Relaxed structures from a DFT study of a free-standing (111) film of 5 cation layers cut from polar orthorhombic (Pca21) Hf0.5Zr0.5O2; polar axis c, Hf and Zr in alternate planes, with 4 × (O replaced by NH) on each face per 45 Å² cell

They can include metastable forms, forms that only their symmetry keeps from distorting, and reference structures, such as a clean host or a free molecule. Many lattices were held, and may come from another functional. Learned potentials proposed many of the starting structures, and made any amorphous part.

A film (8 H, 10 Hf, 8 N, 32 O and 10 Zr atoms), relaxed in r2SCAN+rVV10:
68
Lattice="7.1419 0 0 3.5415 6.3552 0 0 0 30.1" pbc="T T F"
H 0.517 0.283 6.978
H 8.647 5.677 7.063
H 3.535 2.588 7.181
H 5.451 5.864 7.267
N 4.636 6.268 7.731
N 8.699 5.72 8.081
N 3.496 2.6 8.205
N 6.937 2.556 8.652
Hf 5.201 1.412 9.117
Zr 1.668 1.695 9.118
Zr 3.402 4.79 9.085
Hf 7.223 4.551 9.35
O 3.366 0.27 9.804
O 5.2 4.52 9.886
O 9.011 3.709 9.993
O 6.535 0.134 10.215
O 4.673 2.089 10.976
O 1.546 1.475 11.16
O 7.201 4.576 11.446
Zr 3.463 0.475 11.925
O 3.362 4.517 12.033
Zr 5.341 3.713 12.069
Hf 7.159 0.276 12.231
Hf 8.818 3.362 12.183
O 6.935 2.3 12.762
O 5.408 5.796 12.802
O 5.184 0.121 12.87
O 2.952 2.088 13.204
O 8.236 4.07 14.011
O 5.122 3.518 14.103
O 7.207 0.242 14.392
Zr 7.019 2.489 14.95
O 3.368 0.154 15.026
Zr 8.901 5.732 15.015
Hf 5.21 5.407 15.117
Hf 3.561 2.276 15.209
O 3.346 4.306 15.705
O 5.405 1.448 15.767
O 1.599 2.12 15.848
O 6.465 4.098 16.181
O 4.647 6.054 16.982
O 8.697 5.512 17.06
O 3.636 2.276 17.386
Zr 3.424 4.489 17.869
O 6.893 2.172 17.988
Hf 5.211 1.047 18.093
Zr 1.771 1.352 18.075
Hf 7.142 4.304 18.132
O 8.95 3.469 18.716
O 6.933 6.308 18.666
O 5.161 4.136 18.854
O 10.011 6.065 19.153
O 4.681 1.702 19.981
N 1.535 1.155 20.098
O 7.183 4.31 20.314
Zr 5.316 3.473 20.844
Zr 3.455 0.113 20.912
Hf 8.707 2.964 20.975
O 3.32 4.083 20.989
Hf 10.584 6.341 21.1
O 8.715 6.099 21.85
N 6.855 2.164 21.898
N 5.293 5.499 21.949
N 2.823 1.844 22.446
H 6.627 2.096 22.893
H 3.51 2.364 22.985
H 5.317 5.299 22.951
H 2.332 1.265 23.122

A film (8 H, 10 Hf, 8 N, 32 O and 10 Zr atoms), relaxed in r2SCAN+rVV10:
68
Lattice="7.1419 0 0 3.5415 6.3552 0 0 0 30.1" pbc="T T F"
H 0.432 0.331 7
H 8.644 5.729 7.048
H 3.536 2.48 7.133
H 5.38 5.933 7.221
N 4.59 6.334 7.73
N 8.664 5.727 8.068
N 3.557 2.533 8.154
O 6.884 2.532 8.636
Hf 5.166 1.376 9.12
Zr 3.358 4.756 9.134
Zr 1.75 1.688 9.156
Hf 7.227 4.556 9.336
O 3.371 0.272 9.797
O 5.212 4.425 9.845
N 8.96 3.644 9.927
O 6.572 0.182 10.184
O 4.672 2.06 10.968
O 1.57 1.41 11.175
O 7.175 4.613 11.445
Zr 3.464 0.466 11.963
O 3.368 4.528 11.964
Hf 8.808 3.352 12.11
Zr 5.334 3.712 12.051
Hf 7.166 0.271 12.225
O 6.938 2.309 12.713
O 5.399 5.782 12.819
O 5.201 0.13 12.865
O 2.961 2.111 13.182
O 8.239 4.084 13.974
O 5.124 3.515 14.086
O 7.212 0.256 14.379
Zr 7.032 2.502 14.918
O 3.372 0.166 14.988
Zr 8.903 5.732 14.995
Hf 5.216 5.41 15.099
Hf 3.57 2.286 15.191
O 5.413 1.458 15.75
O 3.354 4.317 15.685
O 1.604 2.134 15.828
O 6.479 4.108 16.156
O 8.702 5.521 17.041
O 4.657 6.064 16.963
O 3.641 2.286 17.366
Zr 3.43 4.501 17.852
O 6.899 2.184 17.974
Hf 5.218 1.059 18.07
Zr 1.776 1.363 18.056
Hf 7.15 4.314 18.112
O 6.941 6.319 18.646
O 8.958 3.48 18.698
O 5.168 4.147 18.833
O 10.019 6.076 19.132
O 4.688 1.714 19.96
N 1.543 1.166 20.079
O 7.19 4.321 20.294
Zr 5.323 3.483 20.824
Zr 3.464 0.125 20.891
Hf 8.714 2.976 20.956
O 3.328 4.095 20.971
Hf 10.592 6.353 21.081
O 8.722 6.111 21.83
N 6.862 2.176 21.879
N 5.301 5.511 21.928
N 2.831 1.855 22.426
H 6.634 2.108 22.873
H 5.325 5.309 22.93
H 3.517 2.374 22.967
H 2.341 1.275 23.1

A film (8 H, 10 Hf, 8 N, 32 O and 10 Zr atoms), relaxed in r2SCAN+rVV10:
68
Lattice="7.1419 0 0 3.5415 6.3552 0 0 0 30.1" pbc="T T F"
H 0.52 0.27 6.991
H 8.665 5.663 7.067
H 3.542 2.589 7.189
H 5.453 5.851 7.28
N 4.639 6.258 7.744
N 8.708 5.71 8.086
N 3.503 2.594 8.213
N 6.943 2.547 8.656
Hf 5.208 1.403 9.119
Zr 1.677 1.687 9.124
Zr 3.408 4.784 9.103
Hf 7.232 4.542 9.351
O 3.372 0.262 9.804
O 5.21 4.512 9.894
O 9.014 3.699 9.999
O 6.534 0.128 10.226
O 4.675 2.082 10.978
O 1.551 1.464 11.165
O 7.211 4.573 11.449
Zr 3.472 0.465 11.926
O 3.37 4.51 12.03
Zr 5.351 3.706 12.061
Hf 7.164 0.272 12.247
Hf 8.823 3.355 12.188
O 6.943 2.3 12.766
O 5.419 5.785 12.81
O 5.189 0.118 12.881
O 2.952 2.078 13.205
O 8.249 4.067 14.019
O 5.125 3.505 14.098
O 7.218 0.237 14.397
O 3.375 0.154 15.037
Zr 7.026 2.504 14.965
Zr 8.91 5.73 15.038
Hf 5.226 5.391 15.106
Hf 3.587 2.274 15.192
O 3.349 4.301 15.7
O 5.418 1.444 15.758
O 1.617 2.112 15.865
O 6.463 4.094 16.185
O 4.639 6.058 16.962
O 8.709 5.523 17.092
O 3.653 2.273 17.355
Zr 3.441 4.486 17.864
Zr 1.793 1.358 17.975
O 6.929 2.159 17.978
Hf 5.225 1.07 18.114
Hf 7.153 4.318 18.21
O 3.345 0.004 18.633
O 8.995 3.421 18.713
O 5.15 4.094 18.832
O 10.049 6.082 19.16
O 1.537 1.168 20.049
O 4.701 1.689 19.996
N 7.214 4.351 20.338
Zr 3.525 0.079 20.926
Hf 8.732 3.022 20.92
Zr 5.404 3.507 20.884
O 3.314 4.116 20.994
Hf 10.555 6.322 21.113
N 6.913 2.117 21.87
N 5.282 5.537 21.935
O 8.748 6.12 21.933
N 2.807 1.832 22.405
H 6.72 2.056 22.873
H 3.508 2.357 22.921
H 5.316 5.444 22.952
H 2.291 1.313 23.109
